Relaxed point defects in Pb5Zr3Ti2O15 (Cm)

Each is one defect in a periodic cell, named by the atoms that it adds and removes. Nearby atoms may have rearranged, and its site needn't be the most stable one. Unless it was free, the lattice is the bulk crystal's, which may come from another functional.

Ti in place of one Pb atom (O60Pb19Ti9Zr12, charge +1, atomic moments summing to 0.9 μB), loosely relaxed in r2SCAN:
100
Lattice="6.7094 2.8895 6.939 8.6435 -8.6685 0.0103 10.5775 2.8895 -6.9184" pbc="T T T"
O 15.236 -2.919 -6.025
O 17.871 -4.41 -5.325
O 9.351 1.4 -5.335
Ti 13.436 -2.801 -5.041
O 11.606 2.909 -4.732
Pb 11.282 -0.017 -4.464
Pb 20.11 -3.061 -4.158
O 13.887 -4.37 -4.048
O 13.844 -1.442 -3.879
O 13.889 1.434 -3.907
Zr 18.164 -5.826 -3.787
O 16.235 -0.073 -3.359
O 16.229 -5.872 -3.311
Pb 7.285 -0.018 -2.929
Pb 16.385 -2.862 -2.738
O 10.391 -1.332 -2.555
O 18.832 -4.375 -2.507
O 10.189 -4.288 -2.527
O 18.716 -1.607 -2.483
O 10.329 1.337 -2.55
Zr 14.31 -5.724 -2.379
Zr 14.378 0.004 -2.273
O 12.334 -5.687 -1.827
O 21.034 -3.003 -1.847
Pb 12.135 -2.961 -1.463
Pb 12.147 2.956 -1.459
O 5.971 -1.296 -1.356
Pb 3.732 -0.039 -1.384
Pb 21.01 0.09 -1.326
O 14.944 -4.263 -1.179
O 15.2 -1.509 -1.224
O 6.129 1.38 -1.218
O 15.246 1.477 -1.205
O 15.014 4.274 -1.186
Ti 10.268 -0.001 -1.123
Ti 10.533 -5.81 -0.956
Ti 19.18 -2.855 -0.964
O 12.849 0.013 -0.871
O 8.506 -0.063 -0.702
O 8.62 -5.65 -0.589
O 17.353 -3.019 -0.517
O 17.41 2.962 -0.485
Pb 8.703 -3.051 -0.053
Pb 17.264 -5.527 -0.048
Pb 17.302 0.028 -0.021
O 10.979 -7.172 0.168
O 19.664 -4.42 0.188
O 10.923 -4.229 0.185
O 19.728 -1.526 0.187
O 2.435 -1.43 0.193
O 10.882 -1.414 0.19
O 10.873 1.432 0.196
O 19.721 1.423 0.223
Zr 6.665 -5.815 0.372
Zr 15.201 -2.824 0.41
Zr 6.639 -0.001 0.357
Zr 15.212 2.87 0.357
O 13.245 -2.918 0.847
O 13.278 2.868 0.836
O 4.613 0.015 0.876
Ti 12.051 0.01 0.862
Pb 13.328 -5.87 1.313
Pb 21.714 -2.796 1.258
Pb 4.763 -2.846 1.379
O 7.251 -4.279 1.552
O 15.93 -4.337 1.571
O 7.132 -1.517 1.592
O 15.972 -1.385 1.642
O 7.144 1.512 1.587
O 16.103 1.479 1.608
Ti 11.424 2.93 1.748
Ti 11.473 -2.958 1.789
Ti 2.882 -0.057 1.879
O 9.6 -2.853 2.246
O 18.328 -0.027 2.213
O 9.59 2.907 2.222
O 11.96 -1.285 2.614
O 11.945 1.323 2.627
Pb 18.039 -2.722 2.75
Pb 9.33 -0.023 2.83
O 11.952 -7.19 2.884
O 11.91 -4.289 2.946
O 11.957 4.259 2.924
Zr 16.313 -5.744 3.157
Zr 7.683 -2.948 3.161
Zr 16.213 0.054 3.153
O 14.288 -5.662 3.532
O 14.382 0.183 3.859
Pb 14.419 -2.996 4.162
Pb 5.916 -0.042 4.181
O 16.714 -4.15 4.418
O 8.084 -1.374 4.424
Zr 12.398 -0.063 4.374
O 8.152 1.398 4.419
Zr 12.431 -5.812 4.548
O 10.376 -0.064 4.954
O 13.015 -4.287 5.72
O 12.803 -1.555 5.66
Ti 8.653 0.008 6.031
Pb 6.799 2.773 6.894

Pb in place of one O atom (O59Pb21Ti8Zr12, charge +2), loosely relaxed in r2SCAN:
100
Lattice="6.7094 2.8895 6.939 8.6435 -8.6685 0.0103 10.5775 2.8895 -6.9184" pbc="T T T"
O 15.241 -3.061 -6.105
O 17.709 -4.533 -5.456
O 9.276 1.366 -5.307
Ti 13.463 -2.851 -5.084
O 11.623 2.729 -4.736
Pb 11.385 0.011 -4.205
O 13.851 -4.388 -4.039
O 14.055 -1.507 -3.998
O 13.87 1.26 -3.944
Zr 18.287 -5.741 -3.811
Pb 20.042 -2.333 -3.683
O 16.232 0.155 -3.36
O 16.288 -5.774 -3.337
O 10.416 -4.156 -2.659
Pb 16.443 -2.913 -2.74
Pb 7.644 0.06 -2.75
O 10.044 -1.298 -2.59
O 18.796 -4.201 -2.541
O 10.19 1.424 -2.481
Zr 14.378 -5.76 -2.411
Zr 14.372 -0.046 -2.331
O 18.414 -1.41 -2.184
O 12.397 -5.904 -1.821
O 12.402 -0.129 -1.828
O 21.027 -2.896 -1.614
Ti 10.592 -5.486 -1.493
Pb 12.355 -2.779 -1.442
Pb 12.146 2.822 -1.415
Pb 3.483 0.143 -1.317
O 14.916 1.563 -1.251
O 14.835 -4.243 -1.219
O 15.081 -1.502 -1.152
O 6.253 -1.337 -1.245
O 6.353 1.435 -1.151
O 15.027 4.375 -1.094
Ti 10.476 -0.032 -1.024
Ti 19.162 -2.954 -0.815
O 8.628 -5.63 -0.743
O 8.655 -0.075 -0.539
O 17.339 2.93 -0.531
O 17.293 -3.187 -0.417
Pb 17.147 5.249 -0.224
Pb 8.743 -2.772 -0.067
Pb 17.533 0.068 -0.139
Pb 17.265 -5.75 -0.048
O 10.974 -4.431 0.07
O 11.001 -1.549 0.118
O 19.629 -4.485 0.23
O 2.443 -1.53 0.248
O 11.054 1.324 0.157
O 19.713 1.352 0.154
Zr 6.777 -5.785 0.325
Zr 15.314 -2.868 0.397
O 19.5 -1.584 0.366
Zr 6.618 0.012 0.401
Zr 15.18 2.829 0.392
Pb 10.038 -6.764 0.89
O 13.289 -2.975 0.878
O 4.622 -0.043 0.925
O 13.247 2.774 0.919
Pb 13.407 -5.537 1.239
Pb 12.977 0.131 1.186
Pb 4.815 -2.996 1.307
Pb 22.049 -2.664 1.258
O 15.719 -4.57 1.485
O 7.196 -1.589 1.524
O 15.922 1.341 1.489
O 7.156 -4.378 1.719
O 16.103 -1.546 1.694
O 7.299 1.357 1.73
Ti 11.481 -2.836 1.783
Ti 2.969 -0.237 1.943
Ti 11.46 2.971 1.856
O 9.594 -2.819 2.164
O 18.342 0.096 2.21
O 9.585 2.9 2.202
Pb 18.285 -2.658 2.358
Pb 9.46 0.125 2.748
O 11.877 -7.31 2.938
O 11.893 -4.34 2.862
O 11.922 -1.45 2.875
O 11.862 1.38 2.867
O 20.608 -4.385 2.973
Zr 16.192 0.093 3.036
Zr 16.302 -5.742 3.165
Zr 7.634 -2.834 3.175
O 14.273 -5.689 3.578
O 14.287 -0.039 3.613
Pb 14.26 -3.029 4.043
Pb 5.865 -0.12 4.142
O 16.723 -4.085 4.298
O 8.063 -1.271 4.393
Zr 12.393 -5.863 4.498
Zr 12.414 0.051 4.519
O 8.228 1.508 4.523
O 10.397 -0.068 5.028
Pb 10.619 -2.769 5.541
O 12.931 -4.23 5.607
O 12.757 -1.509 5.788
Ti 8.715 -0.001 6.002

Pb in place of one O atom (O59Pb21Ti8Zr12, charge +4), loosely relaxed in r2SCAN:
100
Lattice="6.7094 2.8895 6.939 8.6435 -8.6685 0.0103 10.5775 2.8895 -6.9184" pbc="T T T"
O 15.286 -3.046 -5.986
Pb 15.419 -0.253 -5.572
O 18.265 -4.304 -5.417
O 9.244 1.481 -5.398
Ti 13.42 -2.888 -5.057
O 11.732 2.757 -4.588
Pb 11.371 -0.006 -4.19
O 13.777 -4.392 -3.995
O 13.995 -1.501 -3.982
O 14.105 1.329 -3.971
Zr 18.224 -5.775 -3.842
Pb 20.034 -2.638 -3.751
O 16.244 -5.666 -3.442
O 16.294 -0.064 -3.239
Pb 7.527 0.037 -2.799
O 10.439 -4.226 -2.726
Pb 16.304 -2.902 -2.725
O 18.794 -4.25 -2.48
O 10.126 -1.333 -2.528
O 10.119 1.424 -2.524
Zr 14.311 -5.747 -2.391
O 18.792 -1.462 -2.4
Zr 14.361 -0.033 -2.328
O 12.384 0.009 -1.847
O 21.061 -2.888 -1.749
O 12.408 -5.897 -1.594
Pb 3.824 -0.237 -1.506
Pb 12.069 2.815 -1.466
Ti 10.632 -5.424 -1.435
Pb 12.262 -2.641 -1.427
O 6.082 -1.299 -1.258
Pb 21.006 -0.107 -1.311
O 6.361 1.421 -1.261
O 14.976 -4.297 -1.157
O 14.923 -1.553 -1.155
O 15.002 1.488 -1.176
O 15.113 4.286 -1.197
Ti 10.408 0.016 -1.01
Ti 19.118 -2.942 -0.845
O 8.645 -5.507 -0.669
O 8.592 -0.006 -0.552
O 17.308 -2.888 -0.491
O 17.392 2.871 -0.479
Pb 17.154 5.13 -0.427
Pb 17.353 0.064 -0.057
Pb 17.187 -5.762 -0.041
Pb 8.732 -3.017 -0.043
O 10.922 -4.21 0.074
O 2.465 -1.411 0.212
O 11.015 -1.375 0.156
O 10.995 1.433 0.15
O 19.819 1.418 0.186
Zr 6.672 -5.802 0.341
O 19.596 -4.372 0.268
O 19.65 -1.497 0.275
Zr 15.208 -2.875 0.423
Zr 6.656 -0.004 0.372
Zr 15.142 2.833 0.394
Pb 9.825 -6.985 0.743
O 4.576 0.195 0.761
O 13.224 2.882 0.89
O 13.25 -2.861 0.956
Pb 12.879 0.002 1.133
Pb 13.459 -5.979 1.289
Pb 21.756 -2.872 1.298
O 7.161 -4.262 1.605
O 16.039 -4.297 1.614
O 16.071 -1.417 1.6
O 15.958 1.438 1.571
O 7.08 1.607 1.569
O 7.133 -1.421 1.695
Ti 11.474 -2.958 1.826
Ti 11.446 2.905 1.838
Ti 2.999 -0.255 1.901
O 9.572 -2.924 2.183
O 18.307 0.138 2.155
O 9.589 2.803 2.241
Pb 18.058 -2.765 2.286
Pb 9.526 0.033 2.766
O 12.039 -7.264 2.857
O 11.82 -1.411 2.883
O 11.896 1.408 2.865
O 20.595 -4.366 2.953
O 11.848 -4.322 2.971
Zr 16.193 0.116 3.075
Zr 16.346 -5.716 3.202
Zr 7.661 -2.835 3.162
O 14.309 -5.587 3.56
O 14.31 -0.01 3.69
Pb 14.311 -3.091 4.095
Pb 5.909 -0.183 4.128
Zr 12.43 -5.865 4.477
O 16.74 -4.099 4.461
O 8.192 -1.335 4.46
Zr 12.429 -0.069 4.501
O 8.059 1.437 4.488
O 10.393 0.15 5.006
O 13.026 -4.307 5.701
O 12.779 -1.527 5.804
Ti 8.732 -0.056 6.026

Pb in place of one O atom (O59Pb21Ti8Zr12, charge -2), loosely relaxed in r2SCAN:
100
Lattice="6.7094 2.8895 6.939 8.6435 -8.6685 0.0103 10.5775 2.8895 -6.9184" pbc="T T T"
O 15.272 -3.042 -6.121
O 18.082 -4.35 -5.373
O 9.337 1.468 -5.324
Ti 13.462 -2.904 -5.122
Ti 13.546 2.679 -4.617
Pb 11.375 0.146 -4.22
O 11.679 2.552 -4.242
O 13.957 -4.461 -4.144
O 13.748 0.861 -4.12
O 14.027 -1.725 -3.881
Zr 18.213 -5.752 -3.786
O 16.241 0.107 -3.332
O 14.028 3.845 -3.339
O 16.269 -5.922 -3.249
O 10 -4.437 -2.851
Pb 16.179 -2.893 -2.831
Pb 7.679 0.245 -2.748
O 18.82 -4.304 -2.466
O 9.985 1.277 -2.51
Zr 14.252 -5.778 -2.447
O 10.081 -1.48 -2.408
O 18.681 -1.475 -2.391
Zr 14.363 0.004 -2.353
O 12.302 -5.494 -2.03
O 21.081 -2.881 -1.805
O 12.363 -0.042 -1.793
Pb 12.269 -2.619 -1.527
Pb 3.559 -0.197 -1.545
Pb 12.172 3.015 -1.455
Pb 20.959 0.048 -1.415
O 14.918 -4.234 -1.306
O 14.882 1.611 -1.271
Ti 10.444 -5.331 -1.22
O 15.026 -1.529 -1.246
O 6.083 1.343 -1.179
O 6.186 -1.477 -1.053
O 15.141 4.452 -1.057
Ti 19.089 -2.844 -1.024
Ti 10.468 0.079 -0.946
O 8.59 -5.418 -0.715
O 17.288 -2.946 -0.568
O 8.583 0.039 -0.561
O 17.359 2.814 -0.484
Pb 8.683 -2.668 -0.076
Pb 17.363 -5.724 -0.001
O 10.951 -3.977 -0.015
Pb 17.375 0.004 -0.037
O 2.604 -1.711 0.133
O 19.665 -4.32 0.222
O 19.67 -1.522 0.2
O 10.93 -1.312 0.25
O 19.707 1.281 0.191
O 10.956 1.516 0.163
Zr 6.681 -5.741 0.314
Zr 15.281 -2.896 0.361
Zr 6.585 0.008 0.45
Zr 15.244 2.932 0.36
Pb 11.147 -7.131 0.481
O 13.267 -2.673 0.811
O 13.293 2.926 0.902
Pb 13.481 -5.537 1.145
Pb 21.613 -2.888 1.083
Pb 4.577 -2.814 1.144
Pb 13.114 -0.083 1.249
O 4.842 -0.411 1.417
O 15.931 -1.348 1.47
O 15.924 1.423 1.521
O 7.21 1.595 1.518
O 7.24 -4.294 1.595
O 16.142 -4.256 1.614
O 7.493 -1.409 1.63
Ti 11.456 -2.881 1.761
Ti 11.493 2.877 1.816
O 9.642 -2.974 2.225
O 18.303 -0.049 2.212
O 9.629 2.831 2.221
Pb 9.426 -5.672 2.635
Pb 18.068 -2.789 2.565
Pb 9.483 -0.047 2.746
O 11.974 -4.377 2.793
O 11.896 -1.424 2.845
O 20.569 -4.373 2.93
O 11.946 1.395 2.857
Zr 16.224 0.135 3.069
Zr 16.314 -5.728 3.17
Zr 7.617 -2.907 3.153
O 14.281 -5.846 3.445
O 14.264 -0.075 3.549
Pb 14.405 -2.829 4.074
Pb 5.823 0.027 4.122
O 16.695 -4.19 4.386
O 8.205 -1.399 4.405
Zr 12.435 -5.783 4.493
Zr 12.402 0.025 4.527
O 8.203 1.414 4.464
O 10.425 -0.154 4.991
O 12.816 -1.603 5.645
O 13.222 -4.347 5.703
Ti 8.594 -0.1 5.978
Pb 15.188 -5.825 6.744

Pb in place of one O atom (O59Pb21Ti8Zr12, charge +3, atomic moments summing to 0.7 μB), relaxed in r2SCAN:
100
Lattice="6.7094 2.8895 6.939 8.6435 -8.6685 0.0103 10.5775 2.8895 -6.9184" pbc="T T T"
O 15.292 -3.044 -6.005
Pb 15.388 -0.26 -5.587
O 18.153 -4.384 -5.448
O 9.281 1.431 -5.356
Ti 13.412 -2.894 -5.061
O 11.73 2.748 -4.628
Pb 11.363 0.021 -4.197
O 13.8 -4.393 -3.999
O 13.995 -1.51 -3.984
O 14.073 1.31 -3.972
Zr 18.232 -5.743 -3.835
Pb 20.066 -2.443 -3.725
O 16.255 -5.711 -3.409
O 16.268 -0.055 -3.293
Pb 7.527 0.076 -2.812
O 10.436 -4.226 -2.722
Pb 16.357 -2.88 -2.719
O 18.798 -4.241 -2.472
O 10.139 -1.346 -2.528
O 10.148 1.418 -2.519
Zr 14.31 -5.739 -2.398
O 18.619 -1.431 -2.271
Zr 14.36 -0.034 -2.332
O 12.397 -0.018 -1.828
O 21.068 -2.9 -1.679
O 12.404 -5.912 -1.627
Ti 10.618 -5.473 -1.459
Pb 3.763 -0.189 -1.47
Pb 12.077 2.85 -1.457
Pb 12.235 -2.666 -1.443
O 6.082 -1.289 -1.269
Pb 21.044 -0.082 -1.289
O 14.968 -4.293 -1.163
O 14.999 -1.533 -1.163
O 6.368 1.43 -1.249
O 15.018 1.493 -1.192
O 15.107 4.303 -1.182
Ti 10.417 0.018 -1.012
Ti 19.117 -2.939 -0.841
O 8.645 -5.539 -0.707
O 8.6 -0.01 -0.557
O 17.393 2.88 -0.481
O 17.31 -2.975 -0.432
Pb 17.178 5.193 -0.347
Pb 17.179 -5.732 -0.062
Pb 17.364 0.051 -0.078
Pb 8.743 -3.024 -0.048
O 10.902 -4.225 0.059
O 2.489 -1.467 0.225
O 11.015 -1.392 0.156
O 11.014 1.418 0.153
O 19.804 1.39 0.174
Zr 6.704 -5.821 0.335
O 19.613 -4.4 0.268
O 19.66 -1.522 0.308
Zr 15.203 -2.874 0.412
Zr 6.666 -0.024 0.364
Zr 15.162 2.839 0.392
O 4.593 0.172 0.771
Pb 9.922 -6.861 0.867
O 13.249 -2.858 0.936
O 13.241 2.868 0.894
Pb 12.899 0.033 1.127
Pb 13.46 -5.97 1.283
Pb 21.771 -2.842 1.279
O 7.197 -4.288 1.614
O 15.983 -4.345 1.586
O 16.071 -1.448 1.619
O 15.95 1.412 1.556
O 7.069 1.584 1.579
O 7.124 -1.445 1.684
Ti 11.483 -2.919 1.806
Ti 11.444 2.916 1.833
Ti 3.003 -0.27 1.886
O 9.574 -2.877 2.187
O 18.307 0.118 2.161
O 9.589 2.811 2.233
Pb 18.035 -2.789 2.295
O 12.022 -7.262 2.848
Pb 9.542 0.014 2.756
O 11.847 -4.313 2.946
O 11.832 -1.399 2.876
O 11.895 1.401 2.854
O 20.604 -4.377 2.957
Zr 16.191 0.109 3.071
Zr 16.342 -5.739 3.183
Zr 7.642 -2.833 3.178
O 14.299 -5.607 3.559
O 14.311 -0.021 3.692
Pb 14.298 -3.08 4.063
Pb 5.908 -0.148 4.146
O 16.73 -4.074 4.354
O 8.162 -1.316 4.446
Zr 12.415 -5.872 4.487
Zr 12.429 -0.052 4.508
O 8.073 1.452 4.505
O 10.387 0.127 4.992
O 13.006 -4.29 5.667
O 12.768 -1.518 5.807
Ti 8.722 -0.058 6.023

Pb in place of one O atom (O59Pb21Ti8Zr12, charge -1, atomic moments summing to 0.6 μB), loosely relaxed in r2SCAN:
100
Lattice="6.7094 2.8895 6.939 8.6435 -8.6685 0.0103 10.5775 2.8895 -6.9184" pbc="T T T"
O 15.289 -3.067 -6.092
O 18.084 -4.376 -5.373
O 9.327 1.449 -5.316
Ti 13.451 -2.903 -5.113
Ti 13.53 2.676 -4.603
O 11.673 2.6 -4.305
Pb 19.958 -2.778 -4.161
Pb 11.357 0.144 -4.218
O 13.92 -4.454 -4.128
O 13.749 0.868 -4.125
O 14.035 -1.716 -3.88
Zr 18.193 -5.758 -3.782
O 16.247 -5.891 -3.281
O 16.251 0.096 -3.289
O 14.012 3.871 -3.35
O 10.047 -4.39 -2.826
Pb 16.128 -2.888 -2.847
Pb 7.631 0.215 -2.742
O 18.826 -4.267 -2.5
O 18.797 -1.499 -2.49
O 10.01 1.319 -2.496
Zr 14.238 -5.782 -2.434
O 10.088 -1.434 -2.437
Zr 14.357 0.01 -2.351
O 12.298 -5.55 -1.972
O 21.092 -2.853 -1.806
O 12.361 -0.028 -1.788
Pb 12.271 -2.567 -1.512
Pb 20.929 -0.066 -1.392
Pb 12.16 2.98 -1.449
O 14.92 -4.234 -1.298
O 14.86 1.634 -1.286
Ti 10.447 -5.272 -1.207
O 14.977 -1.523 -1.227
O 6.117 1.362 -1.177
O 6.168 -1.432 -1.108
O 15.169 4.445 -1.07
Ti 19.086 -2.883 -0.995
Ti 10.454 0.084 -0.955
O 8.636 -5.454 -0.673
O 17.287 -2.87 -0.599
O 8.582 0.034 -0.561
O 17.358 2.805 -0.5
O 10.976 -3.986 0.041
Pb 8.697 -2.67 -0.05
Pb 17.362 -0.044 -0.032
Pb 8.672 2.884 -0.016
O 2.599 -1.718 0.129
O 19.65 -4.299 0.202
O 19.67 -1.486 0.167
O 10.939 -1.314 0.236
O 19.746 1.299 0.193
O 10.954 1.52 0.17
Zr 6.689 -5.757 0.341
Pb 11.162 -7.153 0.435
Zr 15.276 -2.891 0.36
Zr 6.555 0.004 0.439
Zr 15.233 2.92 0.36
O 13.272 -2.65 0.842
O 13.278 2.933 0.882
Pb 21.634 -2.891 1.139
Pb 4.546 -2.827 1.121
Pb 13.465 -5.489 1.161
Pb 13.117 -0.08 1.243
O 4.787 -0.365 1.362
O 15.959 -1.36 1.485
O 15.929 1.41 1.493
O 7.214 1.592 1.504
O 7.307 -4.342 1.644
O 16.14 -4.276 1.575
O 7.442 -1.432 1.61
Ti 11.457 -2.881 1.774
Ti 11.488 2.864 1.822
O 9.642 -2.927 2.225
O 18.303 -0.002 2.193
O 9.627 2.839 2.229
Pb 18.045 -2.853 2.595
Pb 9.526 -0.09 2.73
O 11.978 -4.367 2.806
O 20.569 -4.368 2.923
O 11.877 -1.398 2.857
O 11.944 1.419 2.874
Zr 7.603 -2.884 3.147
Zr 16.232 0.144 3.066
Zr 16.309 -5.748 3.154
O 14.278 -5.827 3.434
O 14.271 -0.037 3.526
Pb 14.453 -2.908 4.094
Pb 5.798 0.044 4.142
O 16.665 -4.148 4.324
O 8.255 -1.396 4.405
Zr 12.441 -5.784 4.502
Zr 12.443 -0.029 4.528
O 8.2 1.437 4.469
O 10.441 -0.032 4.975
Pb 10.295 2.483 5.292
O 13.241 -4.343 5.707
O 12.863 -1.579 5.705
Ti 8.586 -0.141 5.982
Pb 6.534 2.799 6.746

Pb in place of one Zr atom (O60Pb21Ti8Zr11, charge -2), loosely relaxed in r2SCAN:
100
Lattice="6.7094 2.8895 6.939 8.6435 -8.6685 0.0103 10.5775 2.8895 -6.9184" pbc="T T T"
O 15.27 -2.749 -6.08
Pb 14.929 0.035 -5.729
O 17.8 -4.408 -5.372
Ti 13.469 -2.881 -5.158
O 9.313 1.414 -5.201
O 11.582 2.963 -4.729
Pb 20.032 -2.81 -4.178
O 13.823 -1.407 -4.054
Pb 11.306 0.226 -4.141
O 14.022 -4.288 -4.04
O 13.791 1.408 -4.038
Zr 18.149 -5.682 -3.767
O 16.209 0.003 -3.349
O 16.245 -5.809 -3.224
Pb 16.153 -2.935 -2.804
Pb 7.705 -0.121 -2.799
Pb 16.284 2.89 -2.729
O 18.664 -4.096 -2.571
O 9.884 -4.967 -2.481
O 18.876 -1.433 -2.512
Zr 14.325 -5.853 -2.417
O 9.95 -0.849 -2.436
Zr 14.291 0.012 -2.416
O 10.325 1.701 -2.417
O 21.012 -2.963 -1.945
O 12.371 -5.691 -1.833
O 12.368 0.072 -1.754
Pb 3.612 -0.049 -1.431
Pb 20.852 -0.009 -1.448
Pb 12.221 2.875 -1.424
Pb 12.421 -2.966 -1.336
O 14.775 -1.59 -1.291
O 14.871 -4.272 -1.225
O 6.41 -1.428 -1.166
O 6.105 1.335 -1.175
O 14.913 1.514 -1.209
O 14.974 4.297 -1.199
Ti 10.529 -5.833 -0.966
Ti 19.132 -2.876 -1.023
Ti 10.58 0 -0.9
O 17.301 2.854 -0.591
O 8.679 -6.135 -0.49
O 17.28 -2.791 -0.546
O 8.667 0.262 -0.459
Pb 8.787 2.658 -0.113
Pb 8.728 -8.546 -0.018
Pb 8.718 -2.87 0.025
Pb 17.226 0.073 -0.016
O 10.949 -4.367 0.15
O 19.693 -4.275 0.098
O 2.396 -1.508 0.141
O 19.88 -1.504 0.108
O 19.695 1.424 0.133
O 11.17 -7.335 0.236
O 10.977 -1.488 0.174
O 10.998 1.607 0.243
Zr 6.642 -5.768 0.35
Zr 15.363 -2.952 0.384
Zr 6.632 -0.012 0.387
Zr 15.274 2.965 0.414
O 13.273 -2.993 0.795
O 4.689 -0.149 0.961
O 13.313 2.897 1.002
Pb 21.607 -2.914 1.165
Pb 13.171 -5.786 1.265
Pb 13.614 0.015 1.281
O 15.62 -1.27 1.415
O 15.951 1.414 1.45
O 7.177 1.581 1.532
O 7.438 -4.318 1.573
O 7.421 -1.462 1.591
Ti 11.53 -2.86 1.825
Ti 2.862 0.055 1.803
Ti 11.472 2.794 1.837
O 15.909 -4.184 1.854
O 18.391 -0.192 1.924
O 9.578 2.95 2.14
O 9.694 -2.857 2.237
O 11.961 -4.382 2.843
Pb 18.096 -3.096 2.785
Pb 9.536 -0.102 2.799
O 12.056 -7.239 2.907
O 20.479 -4.246 2.853
O 12.056 -1.481 2.914
O 11.781 1.514 3.043
Zr 7.579 -2.889 3.143
Zr 7.65 2.808 3.142
Pb 16.484 -0.009 3.342
O 14.174 0.338 3.451
O 14.332 -5.73 3.649
Pb 14.428 -2.985 4.128
O 8.197 1.244 4.348
O 8.23 -1.415 4.399
Zr 12.394 -5.767 4.538
O 17.089 -4.577 4.536
Zr 12.47 -0.021 4.544
O 10.488 -0.07 5.075
O 12.866 -4.242 5.731
O 13.26 -1.476 5.696
Ti 8.563 -0.035 5.933

Pb in place of one Zr atom (O60Pb21Ti8Zr11, charge -1, atomic moments summing to 0.9 μB), loosely relaxed in r2SCAN:
100
Lattice="6.7094 2.8895 6.939 8.6435 -8.6685 0.0103 10.5775 2.8895 -6.9184" pbc="T T T"
O 15.249 -2.785 -6.057
Pb 14.933 0.053 -5.723
O 17.854 -4.378 -5.369
O 9.291 1.436 -5.237
Ti 13.454 -2.881 -5.137
O 11.581 2.948 -4.732
Pb 20.029 -2.815 -4.167
Pb 11.318 0.207 -4.152
O 13.818 -1.412 -4.05
O 13.962 -4.297 -4.039
O 13.808 1.419 -4.043
Zr 18.153 -5.698 -3.772
O 16.203 0.007 -3.357
O 16.237 -5.745 -3.249
Pb 16.178 -2.941 -2.791
Pb 7.746 -0.111 -2.771
Pb 16.263 2.894 -2.733
O 18.703 -4.131 -2.554
O 9.932 -4.791 -2.509
O 18.852 -1.442 -2.507
O 9.994 -1.011 -2.471
O 10.265 1.613 -2.456
Zr 14.337 -5.857 -2.415
Zr 14.298 0.007 -2.407
O 21.018 -2.922 -1.903
O 12.368 -5.693 -1.846
O 12.36 0.08 -1.777
Pb 12.444 -3.005 -1.353
Pb 3.582 -0.045 -1.424
Pb 20.823 -0.021 -1.444
Pb 12.205 2.861 -1.424
O 14.79 -1.57 -1.267
O 14.835 -4.251 -1.231
O 6.395 -1.418 -1.185
O 6.159 1.347 -1.179
O 14.915 1.517 -1.213
O 14.967 4.292 -1.202
Ti 19.127 -2.886 -1.012
Ti 10.551 -5.812 -0.94
Ti 10.597 -0.029 -0.901
O 17.269 -2.807 -0.564
O 17.298 2.846 -0.589
O 8.692 -6.053 -0.524
O 8.677 0.203 -0.509
Pb 8.781 2.645 -0.098
Pb 8.706 -8.523 -0.023
Pb 8.71 -2.883 0.022
Pb 17.264 0.097 -0.024
O 19.686 -4.282 0.116
O 2.401 -1.508 0.146
O 19.812 -1.488 0.138
O 19.66 1.406 0.14
O 11.122 -7.311 0.208
O 10.965 -4.357 0.157
O 10.998 -1.471 0.191
O 10.987 1.569 0.221
Zr 6.624 -5.762 0.358
Zr 15.363 -2.942 0.384
Zr 6.628 -0.019 0.381
Zr 15.269 2.96 0.404
O 13.28 -2.99 0.802
O 4.675 -0.126 0.932
O 13.299 2.894 0.955
Pb 21.595 -2.909 1.159
Pb 13.233 -5.763 1.32
Pb 13.554 -0.017 1.295
O 15.633 -1.282 1.475
O 15.959 1.415 1.487
O 7.228 1.539 1.546
O 7.434 -4.314 1.572
O 7.41 -1.472 1.58
O 15.914 -4.239 1.788
Ti 11.533 -2.861 1.833
Ti 2.854 0.054 1.809
Ti 11.485 2.793 1.837
O 18.327 -0.153 2.015
O 9.696 -2.854 2.24
O 9.601 2.919 2.161
Pb 18.111 -3.07 2.783
Pb 9.518 -0.096 2.796
O 12.033 -7.235 2.908
O 11.969 -4.378 2.855
O 20.498 -4.266 2.861
O 12.071 -1.472 2.908
O 11.844 1.48 3.004
Zr 7.576 -2.889 3.141
Zr 7.656 2.819 3.143
Pb 16.432 -0.009 3.266
O 14.232 0.276 3.478
O 14.321 -5.763 3.606
Pb 14.462 -2.953 4.163
O 8.224 -1.404 4.396
O 8.224 1.284 4.379
Zr 12.393 -5.757 4.547
O 17.027 -4.477 4.495
Zr 12.456 -0.021 4.55
O 10.491 -0.07 5.088
O 12.922 -4.251 5.739
O 13.235 -1.476 5.703
Ti 8.557 -0.029 5.936
